Relaxed point defects in Ba15Sc16Ir4O45 (C2/m)

Each is one defect in a periodic cell, named by the atoms that it adds and removes. Nearby atoms may have rearranged, and its site needn't be the most stable one. Unless it was free, the lattice is the bulk crystal's, which may come from another functional.

Sc in place of one O atom (Ba15Ir4O44Sc17, charge +2, atomic moments summing to 0.7 μB), loosely relaxed in r2SCAN:
80
Lattice="3.3123 0 -7.9162 -9.9647 0 -0.0124 -4.9823 14.3457 -0.0062" pbc="T T T"
O -4.232 1.416 -7.894
O 0.855 1.408 -7.857
Ba -1.648 2.849 -7.904
O -6.657 2.977 -7.89
O -4.174 4.228 -7.864
O 0.798 4.213 -7.856
Ba -6.674 5.644 -7.896
O -1.685 5.664 -7.867
O 0.832 7.106 -7.898
Ba -1.682 8.623 -7.859
O -9.13 9.998 -7.922
Ba -1.686 14.322 -7.895
O -4.182 7.146 -7.821
O -8.846 12.738 -7.75
O -6.669 14.255 -7.822
Sc -0.031 5.679 -6.677
Sc -5.065 8.622 -6.709
Sc -4.994 14.336 -6.693
Ir -5.016 2.872 -6.596
Ir -9.932 11.391 -6.627
Sc -7.587 11.983 -6.143
Ba -3.308 11.488 -5.879
Ba -8.272 2.857 -5.792
Ba -3.361 5.681 -5.773
Ba -8.403 8.53 -5.825
Ba -3.455 0.371 -5.698
O -6.403 10.382 -5.651
O -10.924 10.064 -5.398
O -10.88 12.862 -5.412
O -0.847 1.392 -5.273
O -5.786 4.274 -5.273
O -0.91 7.106 -5.31
O 1.568 0.003 -5.217
O -5.849 1.536 -5.203
O -3.438 2.939 -5.234
O -0.829 4.338 -5.234
O -8.391 5.735 -5.249
O -5.899 7.35 -5.2
O -3.55 8.798 -5.206
O -5.831 12.998 -5.214
O -8.235 12.266 -4.171
Sc -1.656 2.877 -4.092
Sc -6.683 5.719 -4.108
Sc -1.702 8.588 -4.147
Sc -11.66 14.333 -4.102
Sc -10.13 11.525 -4.016
Sc -6.408 11.556 -3.806
Sc 0.018 0.04 -3.723
Sc -5.022 2.865 -3.684
Sc -9.989 5.701 -3.741
Sc -4.942 8.471 -3.629
O -10.692 9.952 -2.719
O -0.855 1.495 -2.585
O -3.27 2.807 -2.55
O -0.894 4.221 -2.555
O -5.885 4.296 -2.568
O -8.265 5.711 -2.576
O -10.812 7.194 -2.637
O -3.233 8.501 -2.579
O -5.778 10.006 -2.605
O -10.823 12.911 -2.649
O -13.214 14.304 -2.558
O -5.804 1.322 -2.539
O -5.806 7.021 -2.532
O -5.733 12.907 -2.447
Ba -3.246 0.012 -2.098
Ba -8.242 8.424 -2.12
Ba -8.373 2.851 -2.046
Ba -3.296 5.635 -2.043
Ba -3.32 11.455 -2.009
Ir -6.689 11.432 -1.272
Ir -1.684 2.828 -1.22
Sc -11.617 8.529 -1.201
Sc -11.599 14.329 -1.15
Sc -6.653 5.658 -1.127
Ba -9.683 11.3 -0.699
O -9.94 8.559 -0.075
O -4.984 11.549 -0.05
O -7.452 9.994 -0.034
O -7.499 12.847 -0.02

Sc in place of one O atom (Ba15Ir4O44Sc17, charge +4, atomic moments summing to 0.5 μB), loosely relaxed in r2SCAN:
80
Lattice="3.3123 0 -7.9162 -9.9647 0 -0.0124 -4.9823 14.3457 -0.0062" pbc="T T T"
Ba -1.566 8.749 -7.868
O -4.185 10.047 -7.923
O -1.628 11.366 -7.916
O -1.753 5.723 -7.844
O -4.667 4.868 -7.639
O -6.393 7.84 -7.628
Sc 0.105 5.723 -6.856
Sc -4.952 14.337 -6.767
Ir -5.031 3.009 -6.651
Ir -9.888 11.51 -6.667
Sc -4.853 8.757 -6.587
Sc -6.068 6.013 -6.436
Ba -3.359 0.032 -5.856
Ba -8.234 2.811 -5.923
Ba -8.325 8.726 -5.841
Ba -3.185 11.567 -5.832
Ba -2.995 5.725 -5.598
O -7.993 5.865 -5.538
O -0.795 1.378 -5.398
O -5.661 1.51 -5.355
O -3.399 3.017 -5.392
O -0.602 4.351 -5.403
O -0.612 7.161 -5.403
O 1.651 0.047 -5.327
O -3.252 8.643 -5.321
O -10.671 10.136 -5.309
O -8.326 11.541 -5.323
O -10.716 12.862 -5.332
O -5.712 12.936 -5.322
O -5.751 4.339 -5.152
O -5.824 9.888 -5.244
O -5.412 7.083 -4.993
Sc -1.659 2.82 -4.281
Sc -6.621 0.012 -4.177
Sc -1.564 8.655 -4.193
Sc -6.619 11.508 -4.161
Sc -9.937 5.764 -3.998
Sc -4.992 2.838 -3.769
Sc -6.657 5.725 -3.811
Sc -9.924 11.511 -3.77
Sc -4.976 14.329 -3.825
Sc -4.951 8.661 -3.633
O -1.023 4.214 -2.877
O -10.905 7.164 -2.795
O -8.27 0.021 -2.651
O -5.905 1.406 -2.676
O -0.912 1.483 -2.73
O -3.306 2.809 -2.673
O -8.334 5.743 -2.681
O -3.226 8.68 -2.605
O -10.677 9.929 -2.611
O -5.841 10.116 -2.592
O -8.208 11.49 -2.607
O -5.843 12.845 -2.624
O -10.838 12.973 -2.641
O -5.947 4.348 -2.427
O -5.969 7.188 -2.427
Ba -3.517 5.703 -2.183
Ba -8.4 2.757 -2.137
Ba -8.269 8.724 -2.107
Ba -3.361 11.543 -2.082
Ba -8.251 14.308 -2.144
Ir -1.73 2.821 -1.387
Sc -11.653 8.626 -1.286
Ir -6.638 11.485 -1.271
Sc -6.661 0.036 -1.223
Sc -6.699 5.735 -1.039
Ba -10.372 5.484 -0.935
O -2.524 7.15 -0.179
O -2.475 1.457 -0.072
O -9.987 2.76 -0.101
O -2.569 4.233 -0.129
O -4.977 -0.001 -0.043
O -7.474 1.612 -0.021
Ba -4.935 2.782 -0.024
O -12.291 10.083 -0.026
Ba -9.952 11.621 -0.046
O -12.47 12.947 -0.03
O -7.421 12.894 -0.01
Ba -14.933 14.339 -0.038

Sc in place of one O atom (Ba15Ir4O44Sc17, charge -2, atomic moments summing to 0.5 μB), relaxed in r2SCAN:
80
Lattice="3.3123 0 -7.9162 -9.9647 0 -0.0124 -4.9823 14.3457 -0.0062" pbc="T T T"
Ba -1.699 8.733 -7.878
O -9.191 12.878 -7.925
O -4.216 12.853 -7.865
O -6.66 14.319 -7.9
O -6.71 2.567 -7.806
O 0.68 4.125 -7.833
O -9.062 7.114 -7.838
Ba -6.962 5.211 -7.694
O -3.927 7.753 -7.348
Sc -0.046 0.008 -6.716
Ir -4.914 2.84 -6.707
Sc -0.117 5.665 -6.713
Ir -9.963 11.469 -6.647
Sc -5.251 8.726 -6.255
Ba -3.485 5.548 -6.012
Ba -8.627 8.666 -5.877
Ba -3.232 11.517 -5.888
Ba -3.501 0.051 -5.833
Ba -8.256 2.744 -5.731
O -5.689 10.612 -5.68
O -8.44 5.587 -5.414
O -0.647 1.583 -5.343
O -3.385 2.773 -5.296
O -5.783 4.223 -5.342
O -10.838 10.127 -5.283
O -8.424 11.454 -5.256
O -10.747 12.859 -5.317
O -6.14 13.337 -5.278
O -3.443 14.133 -5.281
O -0.997 4.521 -5.219
O -0.822 7.197 -5.13
O -6.146 1.492 -4.947
O -3.572 8.918 -4.908
O -6.456 8.074 -4.688
Sc -6.606 5.955 -4.52
Sc -1.657 2.906 -4.177
Sc -6.554 11.702 -4.208
Sc -1.742 8.685 -4.068
Sc -11.717 14.248 -4.076
Sc 0.037 0.124 -3.805
Sc -5.031 2.77 -3.795
Sc -9.842 5.806 -3.769
Sc -10.005 11.517 -3.787
O -4.973 6.386 -3.339
Sc -4.897 8.44 -3.349
O -7.972 6.261 -2.936
O -5.533 12.904 -2.809
Ba -8.131 9.165 -2.702
O -8.216 0.22 -2.611
O -0.898 1.497 -2.612
O -3.193 2.933 -2.64
O -0.67 4.196 -2.601
O -10.831 9.976 -2.629
O -5.749 10.184 -2.648
O -8.215 11.703 -2.635
O -10.952 12.85 -2.601
O -5.531 1.198 -2.486
O -6.011 3.965 -2.497
O -3.121 8.426 -2.381
O -10.499 7.141 -2.317
Ba -2.91 5.654 -2.109
Ba -3.366 11.462 -2.114
Ba -8.203 14.335 -2.115
Ba -8.32 2.924 -1.933
Sc -6.197 5.745 -1.677
Ir -1.656 2.818 -1.257
Ir -6.712 11.407 -1.188
Sc -11.602 14.341 -1.201
Sc -11.478 8.585 -1.118
Sc -8.435 7.149 -0.914
O -7.814 5.332 -0.534
Ba -4.984 2.766 -0.112
O -4.952 5.747 -0.124
O -4.931 11.475 -0.076
Ba -4.987 14.274 -0.117
O -7.437 1.42 -0.037
O -2.478 1.406 -0.035
O -9.716 8.694 -0.046
O -12.398 10.091 -0.029
Ba -9.965 11.549 -0.04

Sc in place of one Ba atom (Ba14Ir4O45Sc17, charge +1), loosely relaxed in r2SCAN:
80
Lattice="3.3123 0 -7.9162 -9.9647 0 -0.0124 -4.9823 14.3457 -0.0062" pbc="T T T"
Ba -6.651 0.003 -7.854
O 0.835 1.416 -7.881
O -4.108 7.247 -7.883
O -6.658 8.616 -7.917
Ba -1.68 8.661 -7.876
O -6.639 14.256 -7.87
O -4.264 10.2 -7.83
O -4.118 12.831 -7.828
O -1.911 11.452 -7.538
Ir -4.968 2.864 -6.662
Sc -0.022 5.721 -6.733
Sc -5.044 8.602 -6.673
Ir -9.98 11.51 -6.662
Sc -4.937 14.313 -6.674
Sc -3.575 11.35 -6.297
Ba -8.214 2.905 -5.858
Ba -8.416 8.639 -5.858
Ba -3.444 0.048 -5.837
Ba -3.315 5.585 -5.844
O -8.27 11.647 -5.436
O 1.622 0.275 -5.25
O -5.733 1.481 -5.302
O -3.384 2.873 -5.315
O -5.813 4.215 -5.307
O -0.71 4.258 -5.285
O -8.352 5.911 -5.297
O -1.014 7.123 -5.349
O -3.412 9.442 -5.316
O -10.576 10.091 -5.288
O -5.107 12.519 -5.261
O -10.8 12.84 -5.295
O -1.004 1.094 -5.22
O -5.403 7.128 -5.222
O -6.11 9.748 -5.214
Sc -6.642 0.012 -4.152
Sc -6.609 5.766 -4.159
Sc -1.699 8.733 -4.202
Sc -6.587 11.42 -4.204
Sc -1.647 2.79 -4.145
Sc -4.982 2.862 -3.776
Sc -9.965 5.749 -3.772
Sc -9.953 11.518 -3.805
Sc -5.018 8.633 -3.729
Sc -4.907 14.298 -3.741
O -5.759 4.414 -2.651
O -3.241 8.443 -2.739
O -8.156 11.434 -2.679
O -5.866 1.41 -2.613
O -0.79 1.493 -2.605
O -3.242 2.783 -2.615
O -0.926 4.248 -2.616
O -8.268 5.631 -2.626
O -5.997 7.207 -2.624
O -10.705 7.293 -2.649
O -10.892 10.068 -2.648
O -5.773 10.157 -2.576
O -5.878 12.862 -2.629
O -10.739 12.988 -2.606
O -13.197 14.255 -2.633
Ba -3.372 11.491 -2.213
Ba -8.354 2.869 -2.108
Ba -3.305 5.694 -2.131
Ba -8.294 8.655 -2.107
Ba -8.237 14.327 -2.089
Ir -1.671 2.84 -1.267
Ir -6.636 11.503 -1.252
Sc -6.642 0.002 -1.201
Sc -6.657 5.745 -1.207
Sc -11.638 8.604 -1.249
Ba -4.964 2.849 -0.074
Ba -9.967 5.682 -0.092
O -12.543 10.088 -0.093
Ba -10.102 11.482 -0.101
O -12.578 12.911 -0.086
O -7.484 1.462 -0.034
O -9.945 3 -0.03
O -7.48 4.271 -0.032
O -2.484 4.271 -0.007
O -4.975 5.701 -0.036
O -2.523 7.174 -0.043

Ir in place of one O atom (Ba15Ir5O44Sc16, charge +1), loosely relaxed in r2SCAN:
80
Lattice="3.3123 0 -7.9162 -9.9647 0 -0.0124 -4.9823 14.3457 -0.0062" pbc="T T T"
Ba 3.292 0.014 -7.899
O 0.818 1.424 -7.896
O 0.803 4.241 -7.914
O -4.182 7.188 -7.903
Ba -1.689 8.638 -7.893
O -4.185 10.07 -7.889
O -4.19 12.881 -7.892
O -1.737 11.485 -7.837
Ir -4.996 2.875 -6.663
Sc -0.034 5.684 -6.729
Sc -5.032 8.638 -6.719
Ir -9.821 11.479 -6.677
Sc -5.028 14.315 -6.729
Ba -3.391 0.152 -5.863
Ba -8.276 2.85 -5.851
Ba -8.344 8.475 -5.852
Ba -3.373 5.705 -5.826
Ir -7.606 11.484 -5.792
Ba -3.288 11.479 -5.798
O -10.67 10.09 -5.377
O -10.679 12.856 -5.367
O -0.832 1.337 -5.293
O -5.823 1.5 -5.321
O -3.414 2.897 -5.323
O -5.793 4.243 -5.315
O -0.816 4.32 -5.295
O -8.375 5.714 -5.305
O -0.857 7.097 -5.327
O -5.785 7.24 -5.285
O -3.418 8.725 -5.292
O -3.412 14.253 -5.297
O -5.93 10.08 -5.197
O -5.881 12.863 -5.197
Sc -1.676 2.862 -4.164
Sc -6.662 5.72 -4.158
Sc -1.668 8.597 -4.179
Sc -11.63 14.339 -4.179
Sc -9.963 11.473 -3.879
Sc -5.011 2.865 -3.78
Sc -9.985 5.721 -3.785
Sc -0.002 0.023 -3.745
Sc -4.981 8.563 -3.729
Sc -6.428 11.474 -3.699
O -8.244 0.075 -2.672
O -5.813 1.352 -2.652
O -10.782 7.24 -2.658
O -3.255 8.484 -2.658
O -10.859 10.014 -2.715
O -10.859 12.936 -2.706
O -0.885 1.501 -2.637
O -3.275 2.836 -2.617
O -0.916 4.239 -2.615
O -5.854 4.335 -2.631
O -8.276 5.725 -2.629
O -5.877 7.106 -2.621
O -8.225 11.464 -2.632
O -5.725 10.016 -2.393
O -5.74 12.942 -2.396
Ba -3.274 0.044 -2.11
Ba -8.389 2.882 -2.109
Ba -3.322 5.679 -2.111
Ba -8.279 8.574 -2.122
Ba -3.35 11.478 -2.077
Ir -1.702 2.846 -1.276
Sc -6.672 0.028 -1.231
Sc -6.666 5.717 -1.201
Sc -11.643 8.577 -1.239
Ir -6.642 11.478 -1.151
Ba -9.882 11.478 -0.516
O -7.508 1.481 -0.055
O -12.537 10.04 -0.096
O -12.538 12.914 -0.098
O -9.983 2.911 -0.022
Ba -4.992 2.864 -0.046
O -7.502 4.277 -0.014
Ba -9.981 5.656 -0.033
O -5.002 5.702 -0.01
O -2.493 7.129 -0.028
O -9.978 8.625 -0.041
O -9.981 14.34 -0.046

Ir in place of one O atom (Ba15Ir5O44Sc16, charge +3), loosely relaxed in r2SCAN:
80
Lattice="3.3123 0 -7.9162 -9.9647 0 -0.0124 -4.9823 14.3457 -0.0062" pbc="T T T"
Ba -6.643 0.017 -7.918
O -1.673 0.021 -7.883
O -4.136 1.493 -7.851
O 0.861 1.471 -7.868
Ba -1.671 2.774 -7.883
Ba -1.706 8.812 -7.86
O -9.192 10.046 -7.902
Ba -6.648 11.516 -7.892
O -1.685 11.659 -7.866
O -9.137 12.887 -7.863
O -4.174 12.896 -7.873
O -4.097 10.066 -7.819
O 1.072 4.387 -7.691
O -8.793 7.023 -7.669
Ir -5.065 2.93 -6.69
Sc -0.18 5.755 -6.718
Sc -5.041 8.605 -6.737
Sc -4.998 14.323 -6.691
Ir -9.981 11.484 -6.61
Ir -7.575 5.69 -6.45
Ba -3.509 5.663 -5.885
Ba -3.395 0 -5.776
Ba -8.302 2.709 -5.79
Ba -8.357 8.786 -5.764
Ba -3.292 11.54 -5.778
O -6.214 7.058 -5.601
O -6.136 4.367 -5.544
O -0.836 1.401 -5.267
O -5.838 1.564 -5.285
O -3.496 2.948 -5.253
O -0.85 4.387 -5.321
O -0.695 7.17 -5.307
O -10.879 10.122 -5.295
O -8.397 11.482 -5.263
O -10.745 12.883 -5.275
O -5.814 12.966 -5.267
O -3.49 8.333 -5.209
O -5.792 9.932 -5.229
O -3.402 14.319 -5.232
Sc -1.704 2.853 -4.132
Sc -6.556 5.747 -4.053
Sc -1.709 8.603 -4.118
Sc -6.65 11.495 -4.117
Sc -11.644 14.328 -4.117
Sc -10.115 5.747 -3.871
Sc -4.964 2.79 -3.711
Sc -4.925 8.702 -3.666
Sc -10.006 11.484 -3.739
Sc -5.024 14.34 -3.737
O -8.266 5.793 -3.01
O -0.871 4.211 -2.671
O -5.764 4.372 -2.711
O -5.748 7.108 -2.719
O -10.969 7.15 -2.674
O -8.292 0.042 -2.572
O -5.813 1.335 -2.594
O -0.971 1.51 -2.593
O -10.771 9.916 -2.635
O -8.249 11.496 -2.575
O -10.896 12.929 -2.587
O -5.887 12.865 -2.583
O -3.288 2.869 -2.518
O -3.269 8.7 -2.522
O -5.847 10.13 -2.546
Ba -8.256 2.74 -2.211
Ba -3.223 5.659 -2.098
Ba -8.237 8.791 -2.129
Ba -8.268 14.323 -2.062
Ba -3.392 11.53 -2.03
Ir -1.648 2.896 -1.213
Sc -6.533 5.743 -1.229
Sc -11.597 8.647 -1.165
Ir -6.667 11.494 -1.222
Sc -11.645 14.323 -1.151
Ba -9.619 5.683 -0.83
O -9.802 2.879 -0.26
O -7.419 4.259 -0.125
O -4.932 5.782 -0.106
O -7.431 7.179 -0.106
O -9.904 8.729 -0.091

Ir in place of one O atom (Ba15Ir5O44Sc16, charge -1), loosely relaxed in r2SCAN:
80
Lattice="3.3123 0 -7.9162 -9.9647 0 -0.0124 -4.9823 14.3457 -0.0062" pbc="T T T"
O 0.842 1.458 -7.901
Ba -1.701 2.829 -7.893
Ba -1.729 8.704 -7.916
O -4.171 12.922 -7.863
Ba -11.622 14.324 -7.878
O -6.642 14.335 -7.894
Sc -0.068 5.648 -6.764
Sc 0.027 0.008 -6.669
Ir -4.965 2.861 -6.65
Sc -5.078 8.657 -6.736
Ir -9.94 11.457 -6.662
Ba -8.216 2.863 -5.857
Ba -3.398 5.739 -5.85
Ba -8.48 8.292 -5.893
Ba -3.278 11.479 -5.816
Ba -8.313 14.256 -5.837
Ir -7.729 10.886 -5.627
O -10.853 10.075 -5.371
O 1.701 0.126 -5.301
O -0.792 1.408 -5.301
O -5.709 1.489 -5.276
O -3.391 2.86 -5.328
O -5.748 4.253 -5.305
O -0.866 4.332 -5.315
O -8.394 5.612 -5.311
O -0.868 7.062 -5.348
O -5.894 7.262 -5.312
O -3.419 8.527 -5.343
O -10.701 12.864 -5.312
O -5.628 10.099 -5.19
O -5.535 13.04 -5.088
Sc -1.676 2.864 -4.173
Sc -6.675 5.722 -4.17
Sc -1.703 8.585 -4.196
Sc -6.595 -0.001 -4.136
Sc -9.941 11.432 -3.88
Sc -4.985 2.86 -3.766
Sc -10.011 5.711 -3.805
Sc -5.008 8.617 -3.773
Sc -6.397 11.594 -3.847
Sc 0.063 0.082 -3.726
O -10.877 7.193 -2.691
O -3.281 8.62 -2.688
O -10.796 9.972 -2.679
O -8.208 0.055 -2.626
O -5.803 1.38 -2.601
O -0.86 1.552 -2.636
O -3.267 2.874 -2.609
O -0.898 4.248 -2.621
O -5.895 4.331 -2.648
O -8.297 5.764 -2.645
O -5.854 7.102 -2.639
O -8.267 11.649 -2.624
O -10.857 12.942 -2.645
O -5.805 10.079 -2.457
O -5.798 13.038 -2.369
Ba -8.275 8.692 -2.178
Ba -3.268 0.043 -2.074
Ba -8.353 2.861 -2.094
Ba -3.352 5.695 -2.145
Ba -3.388 11.49 -2.065
Ir -1.687 2.865 -1.278
Sc -11.666 8.607 -1.256
Sc -6.685 5.741 -1.221
Ir -6.698 11.534 -1.208
Sc -11.631 14.341 -1.203
Ba -9.933 11.514 -0.366
Ba -9.984 5.686 -0.12
O -2.554 7.084 -0.116
O -9.997 8.557 -0.082
O -12.576 10.016 -0.103
O -7.49 1.447 -0.009
O -9.957 2.934 -0.031
O -2.527 4.233 -0.006
O -7.517 4.276 -0.032
O -5.028 5.669 -0.029
O -7.513 7.185 -0.018
O -7.529 10.08 -0.012
O -5.1 11.478 -0.006
O -12.485 12.89 -0.046

Ir in place of one O atom (Ba15Ir5O44Sc16, charge +2, atomic moments summing to 1 μB), loosely relaxed in r2SCAN:
80
Lattice="3.3123 0 -7.9162 -9.9647 0 -0.0124 -4.9823 14.3457 -0.0062" pbc="T T T"
O -4.208 1.491 -7.886
O -4.209 7.151 -7.923
Ba -1.707 8.738 -7.89
O -9.215 10.02 -7.91
O -4.082 10.06 -7.865
Ba -6.653 11.516 -7.894
O -1.67 11.639 -7.906
O -9.155 12.885 -7.913
O -4.188 12.871 -7.904
O -8.745 6.989 -7.59
Sc -0.123 5.668 -6.75
Ir -5.075 2.928 -6.684
Sc -5.011 8.632 -6.698
Sc -5.01 14.319 -6.739
Ir -9.974 11.492 -6.633
Ir -7.506 5.768 -6.209
Ba -8.303 2.748 -5.906
Ba -3.408 0.019 -5.828
Ba -3.465 5.712 -5.83
Ba -8.335 8.804 -5.758
Ba -3.272 11.514 -5.807
O -6.067 4.37 -5.393
O 1.585 0.001 -5.283
O -0.857 1.388 -5.34
O -5.842 1.555 -5.296
O -3.495 2.981 -5.315
O -0.759 4.339 -5.313
O -0.714 7.112 -5.293
O -5.787 10.008 -5.268
O -10.777 10.124 -5.265
O -8.394 11.523 -5.288
O -10.747 12.884 -5.294
O -5.81 12.974 -5.302
O -5.753 7.235 -5.209
O -3.365 8.59 -5.247
Sc -1.695 2.844 -4.193
Sc -6.671 -0.001 -4.146
Sc -1.665 8.601 -4.116
Sc -6.64 11.505 -4.141
Sc -10.033 5.742 -3.862
Sc -6.499 5.802 -3.912
Sc -5.002 2.835 -3.759
Sc -5.017 14.336 -3.791
Sc -4.954 8.644 -3.716
Sc -9.994 11.492 -3.744
O -8.237 5.715 -2.838
O -0.887 1.509 -2.665
O -0.948 4.231 -2.699
O -8.287 0.012 -2.624
O -5.872 1.39 -2.614
O -3.289 2.779 -2.636
O -5.697 4.4 -2.61
O -10.848 7.175 -2.639
O -10.83 9.96 -2.6
O -5.824 10.135 -2.596
O -8.252 11.461 -2.589
O -5.886 12.872 -2.615
O -10.871 12.964 -2.613
O -5.847 7.191 -2.509
O -3.265 8.526 -2.523
Ba -8.323 2.761 -2.192
Ba -3.272 5.685 -2.104
Ba -8.249 8.738 -2.088
Ba -3.382 11.492 -2.064
Ba -8.286 14.308 -2.103
Ir -1.718 2.842 -1.312
Ir -6.658 11.489 -1.254
Sc -11.587 8.623 -1.155
Sc -11.663 14.328 -1.191
Sc -6.602 5.754 -1.141
Ba -9.776 5.598 -0.702
O -9.919 2.881 -0.203
O -7.463 4.256 -0.073
O -5.009 0.019 -0.008
Ba -0.012 0.006 -0.041
O -2.477 1.419 -0.037
Ba -5.014 2.785 -0.044
O -2.579 4.206 -0.046
O -4.974 5.86 -0.027
O -9.923 8.745 -0.02

Ir in place of one O atom (Ba15Ir5O44Sc16, charge -2, atomic moments summing to 0.5 μB), relaxed in r2SCAN:
80
Lattice="3.3123 0 -7.9162 -9.9647 0 -0.0124 -4.9823 14.3457 -0.0062" pbc="T T T"
O 0.83 7.135 -7.915
Ba -1.663 8.699 -7.921
O -9.106 10.035 -7.874
Ba -6.646 11.49 -7.912
O -9.107 12.925 -7.875
Sc 0.018 0.05 -6.76
Sc -4.97 8.58 -6.752
Ir -4.974 2.877 -6.663
Sc -0.004 5.711 -6.73
Ir -9.89 11.483 -6.624
Ba -3.285 11.503 -5.961
Ba -8.227 2.88 -5.888
Ba -3.343 5.676 -5.861
Ba -3.356 0.022 -5.803
Ba -8.314 8.614 -5.8
O -0.847 1.404 -5.353
O -5.861 7.211 -5.356
O -10.945 10.044 -5.426
O -10.915 12.93 -5.418
O 1.614 0.214 -5.309
O -5.754 1.52 -5.287
O -3.406 2.884 -5.33
O -5.757 4.252 -5.31
O -0.847 4.353 -5.322
O -8.359 5.649 -5.324
O -0.731 7.115 -5.292
O -3.373 8.339 -5.296
O -5.558 9.961 -5.309
O -5.593 13.008 -5.334
Ir -8.347 11.476 -4.582
Sc -6.693 0.036 -4.154
Sc -1.672 2.864 -4.192
Sc -6.656 5.729 -4.186
Sc -1.702 8.552 -4.156
Sc -6.063 11.48 -4.048
Sc 0.035 0.034 -3.798
Sc -4.987 2.862 -3.77
Sc -9.965 5.731 -3.795
Sc -4.937 8.563 -3.781
Sc -10.578 11.477 -3.83
O -0.9 1.515 -2.682
O -0.877 4.238 -2.655
O -8.264 5.731 -2.651
O -5.835 7.074 -2.675
O -8.28 0.127 -2.609
O -5.841 1.407 -2.614
O -3.265 2.878 -2.622
O -5.852 4.328 -2.64
O -10.854 7.164 -2.622
O -3.289 8.506 -2.584
O -10.916 9.909 -2.617
O -10.948 13.028 -2.595
O -5.776 10.011 -2.504
O -5.776 12.95 -2.513
O -8.366 11.483 -2.429
Ba -8.303 8.783 -2.193
Ba -8.293 14.204 -2.2
Ba -8.371 2.871 -2.115
Ba -3.307 5.709 -2.116
Ba -3.362 11.479 -1.951
Ir -1.682 2.866 -1.313
Ir -6.659 11.486 -1.273
Sc -6.669 0.032 -1.19
Sc -6.651 5.741 -1.244
Sc -11.634 8.59 -1.198
Ba -4.972 2.849 -0.072
Ba -9.956 5.696 -0.066
O -7.468 12.944 -0.061
O -4.978 0.024 -0.017
O -7.496 1.485 -0.019
O -2.477 1.474 -0.047
O -9.955 2.891 -0.05
O -7.494 4.274 -0.048
O -2.483 4.267 -0.022
O -4.98 5.715 -0.026
O -7.469 7.152 -0.048
O -9.951 8.605 -0.022
O -7.458 10.026 -0.048
O -5.013 11.512 -0.041
Ba -4.983 14.324 -0.026

Ir in place of one Ba atom (Ba14Ir5O45Sc16, charge +1), loosely relaxed in r2SCAN:
80
Lattice="3.3123 0 -7.9162 -9.9647 0 -0.0124 -4.9823 14.3457 -0.0062" pbc="T T T"
O 0.854 1.413 -7.915
Ba -1.67 2.862 -7.917
O -1.669 5.713 -7.918
O -9.108 7.157 -7.928
Ba -1.659 8.733 -7.766
Ba -11.613 14.273 -7.798
O -4.02 10.195 -7.736
O -4.016 12.781 -7.736
Sc 0.016 0.014 -6.67
Ir -4.982 2.868 -6.663
Sc -0.002 5.721 -6.717
Sc -4.978 8.606 -6.672
Ir -9.992 11.488 -6.713
Ir -4.696 11.484 -6.31
Ba -8.327 8.639 -5.851
Ba -8.346 14.341 -5.862
Ba -8.248 2.886 -5.844
Ba -3.338 5.696 -5.83
O -10.717 10.072 -5.376
O -10.713 12.905 -5.372
O -0.91 1.329 -5.307
O -5.759 1.499 -5.31
O -3.419 2.866 -5.332
O -5.771 4.24 -5.317
O -0.835 4.335 -5.294
O -8.367 5.683 -5.305
O -0.757 7.131 -5.308
O -5.894 7.271 -5.324
O -3.404 8.369 -5.258
O -8.391 11.487 -5.331
O 1.578 0.228 -5.243
O -5.715 10.03 -5.216
O -5.708 12.94 -5.221
Sc -1.677 2.857 -4.173
Sc -6.666 5.742 -4.168
Sc -1.68 8.617 -4.189
Sc -11.648 14.33 -4.192
Sc -6.679 11.483 -4.081
Sc -10.011 11.483 -3.883
Sc -5.002 2.86 -3.759
Sc -9.976 5.739 -3.778
Sc 0.029 0.031 -3.729
Sc -4.953 8.573 -3.726
O -10.813 9.995 -2.691
O -10.838 12.964 -2.682
O -5.85 1.371 -2.637
O -0.861 1.509 -2.628
O -3.249 2.837 -2.588
O -0.888 4.227 -2.609
O -5.854 4.336 -2.633
O -8.267 5.768 -2.628
O -5.827 7.095 -2.64
O -10.852 7.219 -2.641
O -3.276 8.64 -2.61
O -5.908 10.11 -2.598
O -5.901 12.857 -2.601
O -13.245 14.331 -2.62
O -8.252 11.492 -2.539
Ba -3.358 11.474 -2.351
Ba -3.297 0.017 -2.079
Ba -8.351 2.876 -2.1
Ba -3.306 5.71 -2.098
Ba -8.303 8.613 -2.107
Ir -1.665 2.844 -1.268
Sc -6.673 0.018 -1.223
Sc -6.638 5.744 -1.207
Sc -11.65 8.603 -1.234
Ir -6.594 11.486 -1.213
Ba -10.222 11.485 -0.395
O -4.826 11.491 -0.229
O -12.499 10.067 -0.055
O -12.498 12.904 -0.056
O -7.476 1.468 -0.011
O -9.96 2.898 -0.021
O -2.493 4.242 -0.009
O -7.496 4.28 -0.021
Ba -9.963 5.693 -0.016
O -7.471 7.224 -0.022
O -9.928 8.703 -0.03
O -9.93 14.287 -0.025
